Relaxed crystal structures

Ba4Sc2Ti2O11 (P4/mmm), relaxed in r2SCAN:
{"group": "P4/mmm", "cell": {"a": 4.06, "c": 16.28}, "sites": [["Ba", "1a", 0, 0, 0], ["Ba", "1b", 0, 0, 0.5], ["Ba", "2g", 0, 0, 0.2535], ["Sc", "2h", 0.5, 0.5, 0.1364], ["Ti", "2h", 0.5, 0.5, 0.3788], ["O", "4i", 0, 0.5, 0.1129], ["O", "2h", 0.5, 0.5, 0.2594], ["O", "4i", 0, 0.5, 0.3778], ["O", "1d", 0.5, 0.5, 0.5]]}

Ba4Sc2Hf2O11 (P4/mmm), relaxed in r2SCAN:
{"group": "P4/mmm", "cell": {"a": 4.162, "c": 16.585}, "sites": [["Ba", "1a", 0, 0, 0], ["Ba", "1b", 0, 0, 0.5], ["Ba", "2g", 0, 0, 0.2429], ["Sc", "2h", 0.5, 0.5, 0.1301], ["Hf", "2h", 0.5, 0.5, 0.3742], ["O", "4i", 0, 0.5, 0.1096], ["O", "2h", 0.5, 0.5, 0.2483], ["O", "4i", 0, 0.5, 0.3734], ["O", "1d", 0.5, 0.5, 0.5]]}

Ba4Sc2Hf2O11 (P4/mmm), relaxed in HSE06:
{"group": "P4/mmm", "cell": {"a": 4.156, "c": 16.586}, "sites": [["Ba", "1a", 0, 0, 0], ["Ba", "1b", 0, 0, 0.5], ["Ba", "2g", 0, 0, 0.243], ["Sc", "2h", 0.5, 0.5, 0.1302], ["Hf", "2h", 0.5, 0.5, 0.3742], ["O", "4i", 0, 0.5, 0.1095], ["O", "2h", 0.5, 0.5, 0.2482], ["O", "4i", 0, 0.5, 0.3734], ["O", "1d", 0.5, 0.5, 0.5]]}

Ba4Sc2Zr2O11 (P4/mmm), relaxed in r2SCAN:
{"group": "P4/mmm", "cell": {"a": 4.178, "c": 16.627}, "sites": [["Ba", "1a", 0, 0, 0], ["Ba", "1b", 0, 0, 0.5], ["Ba", "2g", 0, 0, 0.2416], ["Sc", "2h", 0.5, 0.5, 0.1291], ["Zr", "2h", 0.5, 0.5, 0.3736], ["O", "4i", 0, 0.5, 0.1091], ["O", "2h", 0.5, 0.5, 0.2467], ["O", "4i", 0, 0.5, 0.3729], ["O", "1d", 0.5, 0.5, 0.5]]}

Ba4MgHf3O11 (Pmmm), relaxed in r2SCAN:
{"group": "Pmmm", "cell": {"a": 4.138, "b": 4.177, "c": 16.555}, "sites": [["Mg", "1a", 0, 0, 0], ["Hf", "2q", 0, 0, 0.2459], ["Hf", "1c", 0, 0, 0.5], ["Ba", "2t", 0.5, 0.5, 0.1256], ["Ba", "2t", 0.5, 0.5, 0.3742], ["O", "1e", 0, 0.5, 0], ["O", "2q", 0, 0, 0.1207], ["O", "2r", 0, 0.5, 0.249], ["O", "2s", 0.5, 0, 0.245], ["O", "2q", 0, 0, 0.3735], ["O", "1g", 0, 0.5, 0.5], ["O", "1d", 0.5, 0, 0.5]]}

Ba3Sc2HfO8 (P4/mmm), relaxed in r2SCAN:
{"group": "P4/mmm", "cell": {"a": 4.155, "c": 12.414}, "sites": [["Ba", "1a", 0, 0, 0], ["Ba", "2g", 0, 0, 0.3255], ["Sc", "2h", 0.5, 0.5, 0.174], ["Hf", "1d", 0.5, 0.5, 0.5], ["O", "4i", 0, 0.5, 0.1465], ["O", "2h", 0.5, 0.5, 0.3321], ["O", "2e", 0, 0.5, 0.5]]}

Ba4Fe2Hf2O11 (P4/mmm), relaxed in r2SCAN:
{"group": "P4/mmm", "cell": {"a": 4.099, "c": 16.427}, "sites": [["Ba", "1a", 0, 0, 0], ["Ba", "1b", 0, 0, 0.5], ["Ba", "2g", 0, 0, 0.2374], ["Fe", "2h", 0.5, 0.5, 0.1304], ["Hf", "2h", 0.5, 0.5, 0.3725], ["O", "4i", 0, 0.5, 0.112], ["O", "2h", 0.5, 0.5, 0.2439], ["O", "4i", 0, 0.5, 0.3716], ["O", "1d", 0.5, 0.5, 0.5]]}

Ba4Sc2Hf2O11 (I4/mmm), relaxed in r2SCAN:
{"group": "I4/mmm", "cell": {"a": 5.873, "c": 16.827}, "sites": [["Ba", "4c", 0, 0.5, 0], ["Ba", "4d", 0, 0.5, 0.25], ["Sc", "4e", 0, 0, 0.1385], ["Hf", "4e", 0, 0, 0.3793], ["O", "16m", 0.2469, 0.2469, 0.1183], ["O", "4e", 0, 0, 0.2551], ["O", "2b", 0, 0, 0.5]]}

Ba4Sc2Hf2O11 (Ima2), relaxed in r2SCAN:
{"group": "Ima2", "cell": {"a": 33.535, "b": 5.947, "c": 5.903}, "sites": [["Sc", "4a", 0, 0, 0], ["Sc", "4b", 0.25, 0.9328, 0.9671], ["Hf", "8c", 0.123, -0.0008, -0.0012], ["Ba", "8c", 0.0559, 0.0011, 0.5], ["Ba", "8c", 0.1803, 0.0114, 0.4964], ["O", "8c", 0.0015, 0.2501, 0.2499], ["O", "8c", 0.0649, 0.9848, 0.0002], ["O", "8c", 0.1257, 0.2537, 0.2456], ["O", "8c", 0.1308, 0.7501, 0.249], ["O", "8c", 0.1941, 0.0412, 0.0083], ["O", "4b", 0.25, 0.8499, 0.6434]]}

Ba4Sc2Hf2O11 (C2), relaxed in r2SCAN:
{"group": "I2", "cell": {"a": 5.963, "b": 5.917, "c": 33.191, "beta": 90.16}, "sites": [["Hf", "2a", 0, 0, 0], ["Hf", "2b", 0.5, 0.5001, 0], ["Sc", "4c", 0.9323, 0.967, 0.2506], ["Sc", "4c", 0.0014, -0.0007, 0.1237], ["Hf", "4c", 0.5026, 0.4994, 0.1247], ["Ba", "4c", 0.002, 0.5, 0.0626], ["Ba", "4c", 0.5009, 0, 0.0625], ["Ba", "4c", 0.0125, 0.4959, 0.1794], ["Ba", "4c", 0.4896, 0.9977, 0.1794], ["O", "4c", 0.251, 0.2506, 0.0021], ["O", "4c", 0.2507, 0.7491, 0.0021], ["O", "4c", 0.983, 0.0001, 0.0624], ["O", "4c", 0.5185, 0.5008, 0.0629], ["O", "4c", 0.2577, 0.2484, 0.1235], ["O", "4c", 0.2507, 0.7441, 0.1237], ["O", "4c", 0.7499, 0.2518, 0.1291], ["O", "4c", 0.7496, 0.7473, 0.1291], ["O", "4c", 0.0507, 0.0131, 0.1959], ["O", "4c", 0.4644, 0.5058, 0.1919], ["O", "4c", 0.8491, 0.644, 0.2498]]}
